Relaxed structures from a DFT study of an ordered alloy with Ge on 1 of 16 Si sites in Si (Fd-3m); neutral Si15Ge cell of symmetry F-43m, in tension along [111]

They can include metastable forms, forms that only their symmetry keeps from distorting, and reference structures, such as a clean host or a free molecule. Many lattices were held, and may come from another functional.

The crystal with its guest (Si15Ge), relaxed in r2SCAN with its tensile strain held at 1% and its other strains free:
{"group": "R3m", "cell": {"a": 7.699, "c": 19.078}, "sites": [["Ge", "3a", 0, 0, 0.9997], ["Si", "3a", 0, 0, 0.3753], ["Si", "3a", 0, 0, 0.4998], ["Si", "3a", 0, 0, 0.8738], ["Si", "9b", 0.0036, 0.5018, 0.3757], ["Si", "9b", 0.1667, 0.3334, 0.8331], ["Si", "9b", 0.1667, 0.3334, 0.3331], ["Si", "9b", 0.1667, 0.3335, 0.2086]]}

The crystal with its guest (Si15Ge), relaxed in r2SCAN with its tensile strain held at 2.5% and its other strains free:
{"group": "R3m", "cell": {"a": 7.681, "c": 19.361}, "sites": [["Ge", "3a", 0, 0, 0.9992], ["Si", "3a", 0, 0, 0.3756], ["Si", "3a", 0, 0, 0.4995], ["Si", "3a", 0, 0, 0.8741], ["Si", "9b", 0.0035, 0.5017, 0.376], ["Si", "9b", 0.1667, 0.3334, 0.3329], ["Si", "9b", 0.1667, 0.3335, 0.8328], ["Si", "9b", 0.1668, 0.3335, 0.2089]]}

The crystal with its guest (Si15Ge), relaxed in r2SCAN with its tensile strain held at 5% and its other strains free:
{"group": "R3m", "cell": {"a": 7.655, "c": 19.833}, "sites": [["Ge", "3a", 0, 0, 0.0016], ["Si", "3a", 0, 0, 0.1258], ["Si", "3a", 0, 0, 0.5008], ["Si", "3a", 0, 0, 0.6239], ["Si", "9b", 0.0001, 0.5, 0.0007], ["Si", "9b", 0.0002, 0.5001, 0.124], ["Si", "9b", 0.0004, 0.5002, 0.501], ["Si", "9b", 0.1683, 0.3366, 0.957]]}

The crystal with its guest (Si15Ge), relaxed in r2SCAN with its tensile strain held at 7.5% and its other strains free:
{"group": "R3m", "cell": {"a": 7.634, "c": 20.305}, "sites": [["Ge", "3a", 0, 0, 0.9987], ["Si", "3a", 0, 0, 0.3761], ["Si", "3a", 0, 0, 0.4988], ["Si", "3a", 0, 0, 0.8748], ["Si", "9b", 0.0036, 0.5018, 0.3766], ["Si", "9b", 0.1667, 0.3335, 0.8321], ["Si", "9b", 0.1668, 0.3336, 0.3323], ["Si", "9b", 0.1668, 0.3336, 0.2094]]}

The crystal with its guest (Si15Ge), relaxed in r2SCAN with its tensile strain held at 10% and its other strains free:
{"group": "R3m", "cell": {"a": 7.618, "c": 20.777}, "sites": [["Ge", "3a", 0, 0, 0.0019], ["Si", "3a", 0, 0, 0.1253], ["Si", "3a", 0, 0, 0.5012], ["Si", "3a", 0, 0, 0.6237], ["Si", "9b", 0.0002, 0.5001, 0.0009], ["Si", "9b", 0.0003, 0.5001, 0.1237], ["Si", "9b", 0.0004, 0.5002, 0.5014], ["Si", "9b", 0.1683, 0.3367, 0.9566]]}

The crystal with its guest (Si15Ge), relaxed in r2SCAN with its tensile strain held at 12.5% and its other strains free:
{"group": "R3m", "cell": {"a": 7.607, "c": 21.25}, "sites": [["Ge", "3a", 0, 0, 0.0021], ["Si", "3a", 0, 0, 0.1257], ["Si", "3a", 0, 0, 0.501], ["Si", "3a", 0, 0, 0.6237], ["Si", "9b", 0.0002, 0.5001, 0.0007], ["Si", "9b", 0.0002, 0.5001, 0.1238], ["Si", "9b", 0.0005, 0.5003, 0.5013], ["Si", "9b", 0.1683, 0.3367, 0.9567]]}

The crystal with its guest (Si15Ge), relaxed in r2SCAN with its tensile strain held at 15% and its other strains free:
{"group": "R3m", "cell": {"a": 7.601, "c": 21.722}, "sites": [["Ge", "3a", 0, 0, 0.9983], ["Si", "3a", 0, 0, 0.376], ["Si", "3a", 0, 0, 0.4992], ["Si", "3a", 0, 0, 0.8742], ["Si", "9b", 0.0034, 0.5017, 0.3765], ["Si", "9b", 0.1668, 0.3336, 0.209], ["Si", "9b", 0.1668, 0.3337, 0.3328], ["Si", "9b", 0.1669, 0.3338, 0.8324]]}

The crystal with its guest (Si15Ge), relaxed in r2SCAN with its tensile strain held at 20% and its other strains free:
{"group": "R3m", "cell": {"a": 7.579, "c": 22.666}, "sites": [["Ge", "3a", 0, 0, 0.0009], ["Si", "3a", 0, 0, 0.1267], ["Si", "3a", 0, 0, 0.5001], ["Si", "3a", 0, 0, 0.6248], ["Si", "9b", 0.0002, 0.5001, 0.1254], ["Si", "9b", 0.0004, 0.5002, 0.9995], ["Si", "9b", 0.0006, 0.5003, 0.5003], ["Si", "9b", 0.1684, 0.3369, 0.9573]]}

The crystal with its guest (Si15Ge), relaxed in r2SCAN with its tensile strain held at 22.5% and its other strains free:
{"group": "R3m", "cell": {"a": 7.579, "c": 23.139}, "sites": [["Ge", "3a", 0, 0, 0.9998], ["Si", "3a", 0, 0, 0.3749], ["Si", "3a", 0, 0, 0.5007], ["Si", "3a", 0, 0, 0.8725], ["Si", "9b", 0.0036, 0.5018, 0.3754], ["Si", "9b", 0.1667, 0.3334, 0.2071], ["Si", "9b", 0.1668, 0.3336, 0.3348], ["Si", "9b", 0.1669, 0.3339, 0.8334]]}

The crystal with its guest (Si15Ge), relaxed in r2SCAN with its tensile strain held at 17.5% and its other strains free:
{"group": "R3m", "cell": {"a": 7.589, "c": 22.194}, "sites": [["Ge", "3a", 0, 0, 0.0015], ["Si", "3a", 0, 0, 0.1262], ["Si", "3a", 0, 0, 0.5004], ["Si", "3a", 0, 0, 0.6244], ["Si", "9b", 0.0002, 0.5001, 0.1245], ["Si", "9b", 0.0003, 0.5002, 0.0001], ["Si", "9b", 0.0005, 0.5003, 0.5007], ["Si", "9b", 0.1684, 0.3368, 0.9572]]}

The crystal with its guest (Si15Ge), relaxed in PBEsol with its tensile strain held at 1% and its other strains free:
{"group": "R3m", "cell": {"a": 7.691, "c": 19.062}, "sites": [["Ge", "3a", 0, 0, 0.0003], ["Si", "3a", 0, 0, 0.1261], ["Si", "3a", 0, 0, 0.5002], ["Si", "3a", 0, 0, 0.6247], ["Si", "9b", 0, 0.5, 0.0002], ["Si", "9b", 0.0001, 0.5, 0.5003], ["Si", "9b", 0.0002, 0.5001, 0.1247], ["Si", "9b", 0.1684, 0.3369, 0.9576]]}

The crystal with its guest (Si15Ge), relaxed in PBEsol with its tensile strain held at 2.5% and its other strains free:
{"group": "R3m", "cell": {"a": 7.672, "c": 19.346}, "sites": [["Ge", "3a", 0, 0, 0.0008], ["Si", "3a", 0, 0, 0.1259], ["Si", "3a", 0, 0, 0.5006], ["Si", "3a", 0, 0, 0.6243], ["Si", "9b", 0.0001, 0.5, 0.0005], ["Si", "9b", 0.0002, 0.5001, 0.5006], ["Si", "9b", 0.0002, 0.5001, 0.1244], ["Si", "9b", 0.1684, 0.3368, 0.9573]]}

The crystal with its guest (Si15Ge), relaxed in PBEsol with its tensile strain held at 5% and its other strains free:
{"group": "R3m", "cell": {"a": 7.642, "c": 19.817}, "sites": [["Ge", "3a", 0, 0, 0.9986], ["Si", "3a", 0, 0, 0.3761], ["Si", "3a", 0, 0, 0.499], ["Si", "3a", 0, 0, 0.8745], ["Si", "9b", 0.0034, 0.5017, 0.3765], ["Si", "9b", 0.1667, 0.3335, 0.3324], ["Si", "9b", 0.1668, 0.3336, 0.2094], ["Si", "9b", 0.1668, 0.3337, 0.8323]]}

The crystal with its guest (Si15Ge), relaxed in PBEsol with its tensile strain held at 7.5% and its other strains free:
{"group": "R3m", "cell": {"a": 7.617, "c": 20.289}, "sites": [["Ge", "3a", 0, 0, 0.9981], ["Si", "3a", 0, 0, 0.3764], ["Si", "3a", 0, 0, 0.4987], ["Si", "3a", 0, 0, 0.8747], ["Si", "9b", 0.0033, 0.5017, 0.3768], ["Si", "9b", 0.1668, 0.3335, 0.3322], ["Si", "9b", 0.1668, 0.3336, 0.2098], ["Si", "9b", 0.1669, 0.3338, 0.8319]]}

The crystal with its guest (Si15Ge), relaxed in PBEsol with its tensile strain held at 10% and its other strains free:
{"group": "R3m", "cell": {"a": 7.596, "c": 20.761}, "sites": [["Ge", "3a", 0, 0, 0.9978], ["Si", "3a", 0, 0, 0.3765], ["Si", "3a", 0, 0, 0.4986], ["Si", "3a", 0, 0, 0.8747], ["Si", "9b", 0.0034, 0.5017, 0.377], ["Si", "9b", 0.1668, 0.3335, 0.3321], ["Si", "9b", 0.1668, 0.3336, 0.2099], ["Si", "9b", 0.167, 0.3339, 0.8318]]}

The crystal with its guest (Si15Ge), relaxed in PBEsol with its tensile strain held at 12.5% and its other strains free:
{"group": "R3m", "cell": {"a": 7.576, "c": 21.233}, "sites": [["Ge", "3a", 0, 0, 0.0025], ["Si", "3a", 0, 0, 0.1254], ["Si", "3a", 0, 0, 0.5015], ["Si", "3a", 0, 0, 0.6234], ["Si", "9b", 0.0003, 0.5001, 0.1234], ["Si", "9b", 0.0003, 0.5001, 0.0012], ["Si", "9b", 0.0007, 0.5004, 0.5017], ["Si", "9b", 0.1684, 0.3367, 0.9562]]}

The crystal with its guest (Si15Ge), relaxed in PBEsol with its tensile strain held at 15% and its other strains free:
{"group": "R3m", "cell": {"a": 7.565, "c": 21.705}, "sites": [["Ge", "3a", 0, 0, 0.9977], ["Si", "3a", 0, 0, 0.3765], ["Si", "3a", 0, 0, 0.4987], ["Si", "3a", 0, 0, 0.8744], ["Si", "9b", 0.0034, 0.5017, 0.3771], ["Si", "9b", 0.1668, 0.3335, 0.2097], ["Si", "9b", 0.1668, 0.3337, 0.3324], ["Si", "9b", 0.167, 0.3341, 0.8317]]}

The crystal with its guest (Si15Ge), relaxed in PBEsol with its tensile strain held at 22.5% and its other strains free:
{"group": "R3m", "cell": {"a": 7.518, "c": 23.12}, "sites": [["Ge", "3a", 0, 0, 0.9987], ["Si", "3a", 0, 0, 0.3759], ["Si", "3a", 0, 0, 0.4995], ["Si", "3a", 0, 0, 0.8732], ["Si", "9b", 0.0038, 0.5019, 0.3767], ["Si", "9b", 0.1667, 0.3335, 0.3337], ["Si", "9b", 0.1668, 0.3336, 0.208], ["Si", "9b", 0.1671, 0.3341, 0.8326]]}

The crystal with its guest (Si15Ge), relaxed in PBEsol with its tensile strain held at 20% and its other strains free:
{"group": "R3m", "cell": {"a": 7.535, "c": 22.648}, "sites": [["Ge", "3a", 0, 0, 0.9983], ["Si", "3a", 0, 0, 0.376], ["Si", "3a", 0, 0, 0.4993], ["Si", "3a", 0, 0, 0.8738], ["Si", "9b", 0.0037, 0.5018, 0.3768], ["Si", "9b", 0.1667, 0.3335, 0.2087], ["Si", "9b", 0.1668, 0.3337, 0.3331], ["Si", "9b", 0.167, 0.334, 0.8322]]}

The crystal with its guest (Si15Ge), relaxed in PBEsol with its tensile strain held at 17.5% and its other strains free:
{"group": "R3m", "cell": {"a": 7.551, "c": 22.177}, "sites": [["Ge", "3a", 0, 0, 0.002], ["Si", "3a", 0, 0, 0.1258], ["Si", "3a", 0, 0, 0.501], ["Si", "3a", 0, 0, 0.6238], ["Si", "9b", 0.0002, 0.5001, 0.124], ["Si", "9b", 0.0004, 0.5002, 0.0007], ["Si", "9b", 0.0008, 0.5004, 0.5013], ["Si", "9b", 0.1684, 0.3369, 0.9564]]}

The crystal with its guest (Si15Ge), relaxed in RPBE with its tensile strain held at 1% and its other strains free:
{"group": "R3m", "cell": {"a": 7.786, "c": 19.294}, "sites": [["Ge", "3a", 0, 0, 0.0003], ["Si", "3a", 0, 0, 0.1264], ["Si", "3a", 0, 0, 0.5002], ["Si", "3a", 0, 0, 0.6247], ["Si", "9b", 0.0001, 0.5, 0.0002], ["Si", "9b", 0.0002, 0.5001, 0.1248], ["Si", "9b", 0.1667, 0.3333, 0.8336], ["Si", "9b", 0.1688, 0.3376, 0.9576]]}

The crystal with its guest (Si15Ge), relaxed in RPBE with its tensile strain held at 2.5% and its other strains free:
{"group": "R3m", "cell": {"a": 7.77, "c": 19.58}, "sites": [["Ge", "3a", 0, 0, 0.0007], ["Si", "3a", 0, 0, 0.1262], ["Si", "3a", 0, 0, 0.5005], ["Si", "3a", 0, 0, 0.6244], ["Si", "9b", 0.0001, 0.5, 0.5005], ["Si", "9b", 0.0001, 0.5001, 0.0004], ["Si", "9b", 0.0002, 0.5001, 0.1245], ["Si", "9b", 0.1688, 0.3376, 0.9573]]}

The crystal with its guest (Si15Ge), relaxed in RPBE with its tensile strain held at 5% and its other strains free:
{"group": "R3m", "cell": {"a": 7.745, "c": 20.058}, "sites": [["Ge", "3a", 0, 0, 0.0012], ["Si", "3a", 0, 0, 0.1259], ["Si", "3a", 0, 0, 0.5009], ["Si", "3a", 0, 0, 0.6241], ["Si", "9b", 0.0001, 0.5001, 0.5009], ["Si", "9b", 0.0002, 0.5001, 0.0007], ["Si", "9b", 0.0002, 0.5001, 0.1241], ["Si", "9b", 0.1688, 0.3375, 0.9569]]}

The crystal with its guest (Si15Ge), relaxed in RPBE with its tensile strain held at 7.5% and its other strains free:
{"group": "R3m", "cell": {"a": 7.726, "c": 20.535}, "sites": [["Ge", "3a", 0, 0, 0.0016], ["Si", "3a", 0, 0, 0.1258], ["Si", "3a", 0, 0, 0.501], ["Si", "3a", 0, 0, 0.6238], ["Si", "9b", 0.0002, 0.5001, 0.0008], ["Si", "9b", 0.0002, 0.5001, 0.1239], ["Si", "9b", 0.0002, 0.5001, 0.5012], ["Si", "9b", 0.1687, 0.3375, 0.9567]]}

The crystal with its guest (Si15Ge), relaxed in RPBE with its tensile strain held at 10% and its other strains free:
{"group": "R3m", "cell": {"a": 7.711, "c": 21.013}, "sites": [["Ge", "3a", 0, 0, 0.0018], ["Si", "3a", 0, 0, 0.1258], ["Si", "3a", 0, 0, 0.5011], ["Si", "3a", 0, 0, 0.6238], ["Si", "9b", 0.0003, 0.5001, 0.1238], ["Si", "9b", 0.0003, 0.5001, 0.0008], ["Si", "9b", 0.0003, 0.5002, 0.5013], ["Si", "9b", 0.1687, 0.3375, 0.9566]]}

The crystal with its guest (Si15Ge), relaxed in RPBE with its tensile strain held at 12.5% and its other strains free:
{"group": "R3m", "cell": {"a": 7.701, "c": 21.49}, "sites": [["Ge", "3a", 0, 0, 0.0018], ["Si", "3a", 0, 0, 0.126], ["Si", "3a", 0, 0, 0.501], ["Si", "3a", 0, 0, 0.6238], ["Si", "9b", 0.0003, 0.5001, 0.124], ["Si", "9b", 0.0003, 0.5002, 0.0006], ["Si", "9b", 0.0004, 0.5002, 0.5012], ["Si", "9b", 0.1687, 0.3375, 0.9566]]}

The crystal with its guest (Si15Ge), relaxed in RPBE with its tensile strain held at 15% and its other strains free:
{"group": "R3m", "cell": {"a": 7.694, "c": 21.968}, "sites": [["Ge", "3a", 0, 0, 0.9983], ["Si", "3a", 0, 0, 0.376], ["Si", "3a", 0, 0, 0.4993], ["Si", "3a", 0, 0, 0.8737], ["Si", "9b", 0.0042, 0.5021, 0.3766], ["Si", "9b", 0.1668, 0.3336, 0.209], ["Si", "9b", 0.1669, 0.3337, 0.333], ["Si", "9b", 0.1669, 0.3338, 0.8323]]}

The crystal with its guest (Si15Ge), relaxed in RPBE with its tensile strain held at 20% and its other strains free:
{"group": "R3m", "cell": {"a": 7.677, "c": 22.923}, "sites": [["Ge", "3a", 0, 0, 0.0007], ["Si", "3a", 0, 0, 0.1274], ["Si", "3a", 0, 0, 0.5], ["Si", "3a", 0, 0, 0.6248], ["Si", "9b", 0.0002, 0.5001, 0.1257], ["Si", "9b", 0.0004, 0.5002, 0.999], ["Si", "9b", 0.0005, 0.5003, 0.5004], ["Si", "9b", 0.1689, 0.3377, 0.9572]]}

The crystal with its guest (Si15Ge), relaxed in RPBE with its tensile strain held at 22.5% and its other strains free:
{"group": "R3m", "cell": {"a": 7.678, "c": 23.401}, "sites": [["Ge", "3a", 0, 0, 0.0003], ["Si", "3a", 0, 0, 0.3747], ["Si", "3a", 0, 0, 0.5005], ["Si", "3a", 0, 0, 0.8715], ["Si", "9b", 0.0044, 0.5022, 0.3758], ["Si", "9b", 0.1668, 0.3335, 0.2063], ["Si", "9b", 0.1669, 0.3339, 0.3355], ["Si", "9b", 0.1669, 0.3339, 0.8333]]}

The crystal with its guest (Si15Ge), relaxed in RPBE with its tensile strain held at 17.5% and its other strains free:
{"group": "R3m", "cell": {"a": 7.684, "c": 22.445}, "sites": [["Ge", "3a", 0, 0, 0.9987], ["Si", "3a", 0, 0, 0.3756], ["Si", "3a", 0, 0, 0.4996], ["Si", "3a", 0, 0, 0.8733], ["Si", "9b", 0.0042, 0.5021, 0.3764], ["Si", "9b", 0.1668, 0.3336, 0.2084], ["Si", "9b", 0.1669, 0.3338, 0.3335], ["Si", "9b", 0.1669, 0.3338, 0.8325]]}
